Relaxed structures: P63/mmc WS2(0001) on P4/ncc Sr3SiO5(110)

12 cells of WS2(0001) on 1 of Sr3SiO5(110), with [1-210] along [1-10]; the film is strained by +2.7% and −1.7% in the plane and +0.3% along its normal. The learned potential PET-MAD placed the film on the substrate, for up to three pairs of terminations. DFT then relaxed up to 6 Å on each side of the interface, with the rest of the substrate held and the rest of the film rigid, and the same atoms of each slab alone.

The interface (80 O, 96 S, 16 Si, 48 Sr and 48 W atoms), relaxed in r2SCAN+rVV10:
288
Lattice="9.7616 0 0 0 10.7872 0 0 0 57.6" pbc="T T F"
O 6.823 2.917 7.112
O 7.824 8.396 7.102
Sr 7.28 5.255 7.288
Sr 7.367 10.729 7.281
Sr 4.749 2.405 7.612
Sr 0.114 7.836 7.611
O 9.662 4.803 7.934
O 4.971 10.264 7.914
O 9.488 0.909 8.13
O 5.175 6.287 8.115
O 3.806 4.108 9.143
O 1.08 9.508 9.157
Sr 6.672 8.075 9.316
Si 4.853 0.073 9.411
Sr 7.974 2.668 9.352
Si 4.896 5.316 9.381
Si 0.02 5.46 9.404
Si 9.753 10.717 9.393
O 6.092 1.139 9.545
Sr 1.767 2.731 9.49
O 8.55 6.54 9.498
Sr 3.108 8.113 9.491
O 3.524 0.998 9.65
O 1.353 6.383 9.631
O 6.298 4.517 9.732
O 8.35 9.922 9.741
O 9.683 4.288 10.537
O 4.945 9.66 10.514
O 0.391 0.925 10.641
O 4.489 6.309 10.628
Sr 4.915 2.737 11.204
Sr 9.722 8.127 11.203
O 2.43 2.983 11.83
Sr 7.368 5.364 11.832
O 2.448 8.368 11.829
Sr 7.269 10.756 11.832
Sr 2.449 0.073 11.857
O 7.398 2.451 11.875
Sr 2.429 5.469 11.855
O 7.244 7.842 11.867
Sr 0 2.697 12.467
Sr 4.881 8.09 12.467
O 4.632 0.995 13.003
O 5.129 4.399 13.003
O 0.248 6.388 13.003
O 9.513 9.792 13.003
O 1.274 0.995 14.028
O 8.488 4.399 14.028
O 3.607 6.388 14.028
O 6.154 9.792 14.028
Si 0 0 14.276
Si 4.881 0 14.276
Sr 3.071 2.697 14.276
Sr 6.69 2.697 14.276
Si 0 5.394 14.276
Si 4.881 5.394 14.276
Sr 1.81 8.09 14.276
Sr 7.952 8.09 14.276
O 8.488 0.995 14.525
O 1.274 4.399 14.525
O 6.154 6.388 14.525
O 3.607 9.792 14.525
O 5.129 0.995 15.55
O 4.632 4.399 15.55
O 9.513 6.388 15.55
O 0.248 9.792 15.55
Sr 0 2.697 16.086
Sr 4.881 8.09 16.086
Sr 7.321 0.075 16.717
O 2.44 2.415 16.717
O 7.321 2.979 16.717
Sr 2.44 5.318 16.717
Sr 7.321 5.469 16.717
O 2.44 7.809 16.717
O 7.321 8.372 16.717
Sr 2.44 10.712 16.717
Sr 4.881 2.697 17.348
Sr 0 8.09 17.348
O 9.513 0.995 17.884
O 0.248 4.399 17.884
O 5.129 6.388 17.884
O 4.632 9.792 17.884
O 6.154 0.995 18.909
O 3.607 4.399 18.909
O 8.488 6.388 18.909
O 1.274 9.792 18.909
Si 0 0 19.157
Si 4.881 0 19.157
Sr 1.81 2.697 19.157
Sr 7.952 2.697 19.157
Si 0 5.394 19.157
Si 4.881 5.394 19.157
Sr 3.071 8.09 19.157
Sr 6.69 8.09 19.157
O 3.607 0.995 19.406
O 6.154 4.399 19.406
O 1.274 6.388 19.406
O 8.488 9.792 19.406
O 0.248 0.995 20.431
O 9.513 4.399 20.431
O 4.632 6.388 20.431
O 5.129 9.792 20.431
Sr 4.892 2.722 20.941
Sr 0.015 8.146 20.977
Sr 2.504 0.062 21.584
O 7.311 2.424 21.615
O 2.514 2.959 21.554
Sr 7.343 5.34 21.595
Sr 2.366 5.456 21.598
O 7.324 7.863 21.614
O 2.387 8.362 21.608
Sr 7.293 10.706 21.605
Sr 0.027 2.668 22.229
Sr 4.83 8.074 22.246
O 4.784 0.968 22.738
O 5.249 4.436 22.786
O 0.031 6.461 22.785
O 9.414 9.843 22.858
O 1.423 0.926 23.691
O 3.495 6.273 23.703
O 1.205 4.292 23.919
O 8.404 4.396 23.863
O 6.243 9.802 23.898
Sr 6.613 2.639 23.968
Sr 3.141 2.755 23.995
Si 9.723 5.36 23.992
Si 4.891 5.454 24.029
Sr 8.008 8.05 23.953
Si 4.92 10.753 24.032
Si 0.047 0.093 24.072
O 3.693 9.66 24.143
O 6.003 6.648 24.214
Sr 1.762 8.108 24.186
O 8.677 1.27 24.261
O 4.825 0.939 25.322
O 4.65 4.497 25.309
O 0.103 6.172 25.382
O 0.375 9.98 25.379
Sr 9.605 2.94 25.781
Sr 5.003 8.211 25.84
Sr 2.501 0.263 26.085
Sr 2.454 5.352 26.058
O 2.005 2.625 26.248
O 2.911 7.704 26.377
S 1.264 1.247 28.82
S 7.795 1.246 28.788
S 4.521 1.25 28.789
S 2.902 3.925 28.811
S 6.162 3.942 28.791
S 9.423 3.944 28.811
S 1.28 6.647 28.787
S 4.538 6.627 28.789
S 7.788 6.633 28.784
S 2.902 9.331 28.787
S 6.162 9.335 28.784
S 9.417 9.34 28.786
W 6.155 0.364 30.339
W 4.528 8.447 30.342
W 7.793 8.445 30.342
W 1.28 8.452 30.343
W 2.904 0.358 30.371
W 9.41 0.352 30.367
W 1.285 3.054 30.368
W 4.535 3.058 30.354
W 7.782 3.054 30.357
W 2.905 5.755 30.357
W 6.165 5.751 30.356
W 9.416 5.763 30.355
S 1.276 1.241 31.929
S 4.539 1.244 31.911
S 7.775 1.24 31.91
S 2.912 3.944 31.921
S 6.161 3.94 31.915
S 9.411 3.947 31.913
S 1.281 6.645 31.912
S 4.535 6.642 31.908
S 7.788 6.643 31.91
S 2.908 9.327 31.912
S 6.16 9.336 31.892
S 9.412 9.324 31.912
S 2.906 0.388 35.034
S 6.16 0.388 35.034
S 9.414 0.388 35.034
S 1.28 3.085 35.034
S 4.533 3.085 35.034
S 7.787 3.085 35.034
S 2.906 5.782 35.034
S 6.16 5.782 35.034
S 9.414 5.782 35.034
S 1.28 8.478 35.034
S 4.533 8.478 35.034
S 7.787 8.478 35.034
W 1.28 1.275 36.591
W 4.534 1.275 36.591
W 7.788 1.275 36.591
W 2.907 3.972 36.591
W 6.161 3.972 36.591
W 9.415 3.972 36.591
W 1.28 6.669 36.591
W 4.534 6.669 36.591
W 7.788 6.669 36.591
W 2.907 9.365 36.591
W 6.161 9.365 36.591
W 9.415 9.365 36.591
S 2.905 0.387 38.15
S 6.159 0.387 38.15
S 9.413 0.387 38.15
S 1.278 3.084 38.15
S 4.532 3.084 38.15
S 7.786 3.084 38.15
S 2.905 5.78 38.15
S 6.159 5.78 38.15
S 9.413 5.78 38.15
S 1.278 8.477 38.15
S 4.532 8.477 38.15
S 7.786 8.477 38.15
S 1.281 1.282 41.263
S 4.535 1.282 41.263
S 7.789 1.282 41.263
S 2.908 3.979 41.263
S 6.162 3.979 41.263
S 9.415 3.979 41.263
S 1.281 6.676 41.263
S 4.535 6.676 41.263
S 7.789 6.676 41.263
S 2.908 9.372 41.263
S 6.162 9.372 41.263
S 9.415 9.372 41.263
W 2.908 0.395 42.82
W 6.162 0.395 42.82
W 9.415 0.395 42.82
W 1.281 3.091 42.82
W 4.535 3.091 42.82
W 7.788 3.091 42.82
W 2.908 5.788 42.82
W 6.162 5.788 42.82
W 9.415 5.788 42.82
W 1.281 8.485 42.82
W 4.535 8.485 42.82
W 7.788 8.485 42.82
S 1.281 1.283 44.377
S 4.535 1.283 44.377
S 7.789 1.283 44.377
S 2.908 3.98 44.377
S 6.162 3.98 44.377
S 9.416 3.98 44.377
S 1.281 6.677 44.377
S 4.535 6.677 44.377
S 7.789 6.677 44.377
S 2.908 9.373 44.377
S 6.162 9.373 44.377
S 9.416 9.373 44.377
S 2.91 0.384 47.431
S 6.164 0.384 47.431
S 9.418 0.384 47.431
S 1.284 3.08 47.431
S 4.538 3.08 47.431
S 7.791 3.08 47.431
S 2.91 5.777 47.431
S 6.164 5.777 47.431
S 9.418 5.777 47.431
S 1.284 8.474 47.431
S 4.538 8.474 47.431
S 7.791 8.474 47.431
W 1.283 1.271 48.989
W 4.537 1.271 48.989
W 7.791 1.271 48.989
W 2.91 3.967 48.989
W 6.164 3.967 48.989
W 9.418 3.967 48.989
W 1.283 6.664 48.989
W 4.537 6.664 48.989
W 7.791 6.664 48.989
W 2.91 9.361 48.989
W 6.164 9.361 48.989
W 9.418 9.361 48.989
S 2.91 0.382 50.548
S 6.164 0.382 50.548
S 9.418 0.382 50.548
S 1.284 3.078 50.548
S 4.538 3.078 50.548
S 7.791 3.078 50.548
S 2.91 5.775 50.548
S 6.164 5.775 50.548
S 9.418 5.775 50.548
S 1.284 8.472 50.548
S 4.538 8.472 50.548
S 7.791 8.472 50.548

The strained slab of P63/mmc WS2(0001) alone (96 S and 48 W atoms), relaxed in r2SCAN+rVV10:
144
Lattice="9.7616 0 0 0 10.7872 0 0 0 35.84" pbc="T T F"
S 1.296 1.258 7.08
S 4.549 1.257 7.079
S 7.803 1.257 7.079
S 2.923 3.954 7.079
S 6.176 3.954 7.079
S 9.43 3.954 7.079
S 1.296 6.651 7.079
S 4.55 6.651 7.079
S 7.803 6.651 7.079
S 2.923 9.348 7.08
S 6.176 9.348 7.079
S 9.43 9.348 7.079
W 2.922 0.368 8.637
W 6.176 0.368 8.636
W 9.43 0.369 8.637
W 1.296 3.065 8.637
W 4.549 3.065 8.636
W 7.803 3.065 8.636
W 2.922 5.762 8.636
W 6.176 5.762 8.637
W 9.43 5.762 8.637
W 1.295 8.459 8.637
W 4.549 8.459 8.637
W 7.803 8.459 8.636
S 1.295 1.254 10.194
S 4.549 1.255 10.194
S 7.802 1.255 10.194
S 2.921 3.951 10.194
S 6.176 3.951 10.194
S 9.43 3.952 10.194
S 1.295 6.648 10.194
S 4.549 6.648 10.194
S 7.803 6.648 10.194
S 2.922 9.345 10.194
S 6.176 9.345 10.194
S 9.43 9.345 10.194
S 2.92 0.351 13.247
S 6.174 0.351 13.247
S 9.428 0.351 13.247
S 1.293 3.048 13.247
S 4.547 3.048 13.247
S 7.801 3.048 13.247
S 2.92 5.745 13.247
S 6.174 5.745 13.247
S 9.428 5.745 13.247
S 1.293 8.442 13.247
S 4.547 8.442 13.247
S 7.801 8.442 13.247
W 1.293 1.238 14.805
W 4.547 1.238 14.805
W 7.801 1.238 14.805
W 2.92 3.935 14.805
W 6.174 3.935 14.805
W 9.428 3.935 14.805
W 1.293 6.632 14.805
W 4.547 6.632 14.805
W 7.801 6.632 14.805
W 2.92 9.329 14.805
W 6.174 9.329 14.805
W 9.428 9.329 14.805
S 2.919 0.35 16.363
S 6.173 0.35 16.363
S 9.427 0.35 16.363
S 1.292 3.047 16.363
S 4.546 3.047 16.363
S 7.8 3.047 16.363
S 2.919 5.744 16.363
S 6.173 5.744 16.363
S 9.427 5.744 16.363
S 1.292 8.441 16.363
S 4.546 8.441 16.363
S 7.8 8.441 16.363
S 1.294 1.246 19.477
S 4.548 1.246 19.477
S 7.802 1.246 19.477
S 2.921 3.942 19.477
S 6.175 3.942 19.477
S 9.429 3.942 19.477
S 1.294 6.639 19.477
S 4.548 6.639 19.477
S 7.802 6.639 19.477
S 2.921 9.336 19.477
S 6.175 9.336 19.477
S 9.429 9.336 19.477
W 2.921 0.358 21.034
W 6.175 0.358 21.034
W 9.429 0.358 21.034
W 1.294 3.055 21.034
W 4.548 3.055 21.034
W 7.802 3.055 21.034
W 2.921 5.752 21.034
W 6.175 5.752 21.034
W 9.429 5.752 21.034
W 1.294 8.448 21.034
W 4.548 8.448 21.034
W 7.802 8.448 21.034
S 1.295 1.246 22.59
S 4.549 1.246 22.59
S 7.803 1.246 22.59
S 2.922 3.943 22.59
S 6.176 3.943 22.59
S 9.43 3.943 22.59
S 1.295 6.64 22.59
S 4.549 6.64 22.59
S 7.803 6.64 22.59
S 2.922 9.337 22.59
S 6.176 9.337 22.59
S 9.43 9.337 22.59
S 2.924 0.347 25.645
S 6.178 0.347 25.645
S 9.432 0.347 25.645
S 1.297 3.044 25.645
S 4.551 3.044 25.645
S 7.805 3.044 25.645
S 2.924 5.741 25.645
S 6.178 5.741 25.645
S 9.432 5.741 25.645
S 1.297 8.438 25.645
S 4.551 8.438 25.645
S 7.805 8.438 25.645
W 1.297 1.234 27.203
W 4.551 1.234 27.203
W 7.805 1.234 27.203
W 2.924 3.931 27.203
W 6.178 3.931 27.203
W 9.431 3.931 27.203
W 1.297 6.628 27.203
W 4.551 6.628 27.203
W 7.805 6.628 27.203
W 2.924 9.325 27.203
W 6.178 9.325 27.203
W 9.431 9.325 27.203
S 2.924 0.345 28.761
S 6.178 0.345 28.761
S 9.432 0.345 28.761
S 1.297 3.042 28.761
S 4.551 3.042 28.761
S 7.805 3.042 28.761
S 2.924 5.739 28.761
S 6.178 5.739 28.761
S 9.432 5.739 28.761
S 1.297 8.435 28.761
S 4.551 8.435 28.761
S 7.805 8.435 28.761

The interface (80 O, 96 S, 16 Si, 48 Sr and 48 W atoms), relaxed in r2SCAN+rVV10:
288
Lattice="9.7616 0 0 0 10.7872 0 0 0 57.6" pbc="T T F"
Sr 5.077 8.151 6.572
O 7.12 8.698 6.963
O 7.098 2.834 7.104
Sr 7.771 0.193 7.254
Sr 7.636 5.139 7.41
Sr 4.956 2.614 7.743
O 5.276 6.203 7.978
O 4.321 9.67 8.173
O 0.051 0.911 8.279
O 0.006 4.439 8.312
O 6.069 0.807 8.953
O 3.73 4.256 9.148
Si 4.945 5.325 9.342
Si 4.733 10.724 9.361
Sr 8.052 2.581 9.549
Sr 1.747 2.79 9.501
O 8.455 6.396 9.549
Sr 6.831 8.172 9.489
Si 0.106 0.001 9.625
O 3.62 1.11 9.64
O 6.244 4.34 9.625
Si 9.751 5.402 9.619
Sr 2.94 8.051 9.643
O 1.29 9.719 9.808
O 8.436 10.006 9.815
O 1.313 6.277 9.933
O 4.702 6.388 10.558
O 5.005 9.794 10.683
O 0.271 1.13 10.811
O 9.517 4.33 10.848
Sr 4.853 2.706 11.3
Sr 9.745 8.091 11.279
Sr 2.423 0.048 11.9
O 7.274 2.366 11.903
O 2.456 3 11.922
Sr 7.34 5.355 11.876
Sr 2.447 5.46 12.008
O 7.282 7.873 11.955
O 2.506 8.277 12.008
Sr 7.285 10.704 11.99
Sr 0 2.697 12.573
Sr 4.881 8.09 12.573
O 4.632 0.995 13.109
O 5.129 4.399 13.109
O 0.248 6.388 13.109
O 9.513 9.792 13.109
O 1.274 0.995 14.134
O 8.488 4.399 14.134
O 3.607 6.388 14.134
O 6.154 9.792 14.134
Si 0 0 14.383
Si 4.881 0 14.383
Sr 3.071 2.697 14.383
Sr 6.69 2.697 14.383
Si 0 5.394 14.383
Si 4.881 5.394 14.383
Sr 1.81 8.09 14.383
Sr 7.952 8.09 14.383
O 8.488 0.995 14.631
O 1.274 4.399 14.631
O 6.154 6.388 14.631
O 3.607 9.792 14.631
O 5.129 0.995 15.656
O 4.632 4.399 15.656
O 9.513 6.388 15.656
O 0.248 9.792 15.656
Sr 0 2.697 16.192
Sr 4.881 8.09 16.192
Sr 7.321 0.075 16.823
O 2.44 2.415 16.823
O 7.321 2.979 16.823
Sr 2.44 5.318 16.823
Sr 7.321 5.469 16.823
O 2.44 7.809 16.823
O 7.321 8.372 16.823
Sr 2.44 10.712 16.823
Sr 4.881 2.697 17.454
Sr 0 8.09 17.454
O 9.513 0.995 17.99
O 0.248 4.399 17.99
O 5.129 6.388 17.99
O 4.632 9.792 17.99
O 6.154 0.995 19.015
O 3.607 4.399 19.015
O 8.488 6.388 19.015
O 1.274 9.792 19.015
Si 0 0 19.263
Si 4.881 0 19.263
Sr 1.81 2.697 19.263
Sr 7.952 2.697 19.263
Si 0 5.394 19.263
Si 4.881 5.394 19.263
Sr 3.071 8.09 19.263
Sr 6.69 8.09 19.263
O 3.607 0.995 19.512
O 6.154 4.399 19.512
O 1.274 6.388 19.512
O 8.488 9.792 19.512
O 0.248 0.995 20.537
O 9.513 4.399 20.537
O 4.632 6.388 20.537
O 5.129 9.792 20.537
Sr 4.867 2.709 21.039
Sr 0.008 8.081 21.067
Sr 7.327 10.744 21.644
Sr 2.504 0.084 21.737
O 7.326 2.451 21.72
Sr 2.44 5.451 21.652
O 7.4 7.852 21.652
O 2.402 8.318 21.663
O 2.423 2.996 21.754
Sr 7.29 5.308 21.751
Sr 9.758 2.707 22.352
Sr 4.867 8.087 22.373
O 4.723 1.09 22.814
O 5.08 4.268 22.857
O 0.266 6.266 22.953
O 9.553 9.768 23.026
O 6.228 9.88 23.723
O 1.361 1.03 23.89
O 3.52 6.232 23.869
O 6.145 6.434 23.877
O 8.518 4.292 24.039
Si 4.933 5.39 24.044
Sr 1.864 8.091 24.016
Sr 7.82 8.084 23.989
O 3.606 9.775 24.003
Si 4.907 10.771 24.02
Sr 6.623 2.612 24.11
Si 0.05 0.09 24.204
Sr 3.166 2.721 24.239
Si 9.696 5.391 24.304
O 8.613 1.178 24.386
O 1.214 4.466 24.809
O 4.876 0.897 25.363
O 4.809 4.505 25.407
O 9.369 6.536 25.434
O 0.357 10.034 25.576
Sr 0.065 2.641 26.016
Sr 2.858 5.586 26.288
Sr 2.805 10.652 26.262
O 2.337 7.905 26.575
O 2.14 2.141 26.727
Sr 0.14 8.182 26.953
S 0.29 1.13 29.324
S 3.539 1.133 29.314
S 6.796 1.125 29.331
S 1.927 3.823 29.309
S 5.17 3.83 29.32
S 8.422 3.828 29.331
S 3.547 6.525 29.347
S 6.798 6.524 29.341
S 5.165 9.218 29.338
S 0.299 6.489 29.386
S 1.925 9.227 29.35
S 8.399 9.232 29.38
W 5.166 0.247 30.896
W 1.917 0.256 30.898
W 8.422 0.26 30.912
W 0.3 2.943 30.882
W 3.543 2.939 30.873
W 6.791 2.935 30.886
W 1.934 5.625 30.917
W 5.174 5.634 30.9
W 8.414 5.632 30.91
W 0.293 8.338 30.914
W 3.543 8.336 30.899
W 6.783 8.326 30.913
S 3.544 1.138 32.449
S 5.166 3.817 32.446
S 8.425 3.812 32.447
S 0.295 1.142 32.455
S 6.789 1.136 32.457
S 1.925 3.81 32.453
S 0.292 6.516 32.466
S 3.553 6.523 32.465
S 6.792 6.516 32.469
S 1.919 9.228 32.462
S 5.162 9.226 32.462
S 8.42 9.223 32.465
S 1.917 0.267 35.579
S 5.17 0.267 35.579
S 8.424 0.267 35.579
S 0.29 2.964 35.579
S 3.543 2.964 35.579
S 6.797 2.964 35.579
S 1.917 5.661 35.579
S 5.17 5.661 35.579
S 8.424 5.661 35.579
S 0.29 8.357 35.579
S 3.543 8.357 35.579
S 6.797 8.357 35.579
W 0.29 1.154 37.137
W 3.544 1.154 37.137
W 6.798 1.154 37.137
W 1.917 3.851 37.137
W 5.171 3.851 37.137
W 8.425 3.851 37.137
W 0.29 6.548 37.137
W 3.544 6.548 37.137
W 6.798 6.548 37.137
W 1.917 9.244 37.137
W 5.171 9.244 37.137
W 8.425 9.244 37.137
S 1.915 0.266 38.695
S 5.169 0.266 38.695
S 8.423 0.266 38.695
S 0.288 2.962 38.695
S 3.542 2.962 38.695
S 6.796 2.962 38.695
S 1.915 5.659 38.695
S 5.169 5.659 38.695
S 8.423 5.659 38.695
S 0.288 8.356 38.695
S 3.542 8.356 38.695
S 6.796 8.356 38.695
S 0.291 1.161 41.809
S 3.545 1.161 41.809
S 6.799 1.161 41.809
S 1.918 3.858 41.809
S 5.172 3.858 41.809
S 8.425 3.858 41.809
S 0.291 6.555 41.809
S 3.545 6.555 41.809
S 6.799 6.555 41.809
S 1.918 9.251 41.809
S 5.172 9.251 41.809
S 8.425 9.251 41.809
W 1.918 0.274 43.366
W 5.172 0.274 43.366
W 8.425 0.274 43.366
W 0.291 2.97 43.366
W 3.545 2.97 43.366
W 6.799 2.97 43.366
W 1.918 5.667 43.366
W 5.172 5.667 43.366
W 8.425 5.667 43.366
W 0.291 8.364 43.366
W 3.545 8.364 43.366
W 6.799 8.364 43.366
S 0.291 1.162 44.922
S 3.545 1.162 44.922
S 6.799 1.162 44.922
S 1.918 3.859 44.922
S 5.172 3.859 44.922
S 8.426 3.859 44.922
S 0.291 6.556 44.922
S 3.545 6.556 44.922
S 6.799 6.556 44.922
S 1.918 9.252 44.922
S 5.172 9.252 44.922
S 8.426 9.252 44.922
S 1.921 0.263 47.977
S 5.174 0.263 47.977
S 8.428 0.263 47.977
S 0.294 2.959 47.977
S 3.547 2.959 47.977
S 6.801 2.959 47.977
S 1.921 5.656 47.977
S 5.174 5.656 47.977
S 8.428 5.656 47.977
S 0.294 8.353 47.977
S 3.547 8.353 47.977
S 6.801 8.353 47.977
W 0.293 1.15 49.535
W 3.547 1.15 49.535
W 6.801 1.15 49.535
W 1.92 3.846 49.535
W 5.174 3.846 49.535
W 8.428 3.846 49.535
W 0.293 6.543 49.535
W 3.547 6.543 49.535
W 6.801 6.543 49.535
W 1.92 9.24 49.535
W 5.174 9.24 49.535
W 8.428 9.24 49.535
S 1.921 0.261 51.093
S 5.174 0.261 51.093
S 8.428 0.261 51.093
S 0.294 2.957 51.093
S 3.547 2.957 51.093
S 6.801 2.957 51.093
S 1.921 5.654 51.093
S 5.174 5.654 51.093
S 8.428 5.654 51.093
S 0.294 8.351 51.093
S 3.547 8.351 51.093
S 6.801 8.351 51.093
